Relaxed structures: Fm-3m Ir(111) on Cmc21 Zn2PN3(100)

4 cells of Ir(111) on 1 of Zn2PN3(100), with [1-21] along [001]; the film is strained by +4.8% and +0.3% in the plane and −1.1% along its normal. The learned potential PET-MAD placed the film on the substrate, for up to three pairs of terminations. DFT then relaxed up to 6 Å on each side of the interface, with the rest of the substrate held and the rest of the film rigid, and the same atoms of each slab alone.

The strained slab of Fm-3m Ir(111) alone (Ir24), relaxed in r2SCAN+rVV10:
24
Lattice="4.9199 0 0 0 5.4378 0 0 0 24" pbc="T T F"
Ir 4.393 0.681 6.605
Ir 1.933 2.041 6.605
Ir 4.393 3.4 6.605
Ir 1.933 4.76 6.605
Ir 2.796 0.681 8.736
Ir 0.336 2.041 8.736
Ir 2.796 3.4 8.736
Ir 0.336 4.76 8.736
Ir 1.171 0.682 10.91
Ir 3.631 2.041 10.91
Ir 1.171 3.401 10.91
Ir 3.631 4.76 10.91
Ir 4.458 0.682 13.106
Ir 1.998 2.042 13.106
Ir 4.458 3.401 13.106
Ir 1.998 4.761 13.106
Ir 2.834 0.682 15.285
Ir 0.374 2.042 15.285
Ir 2.834 3.401 15.285
Ir 0.374 4.76 15.285
Ir 1.218 0.68 17.408
Ir 3.677 2.039 17.408
Ir 1.218 3.399 17.408
Ir 3.677 4.758 17.408
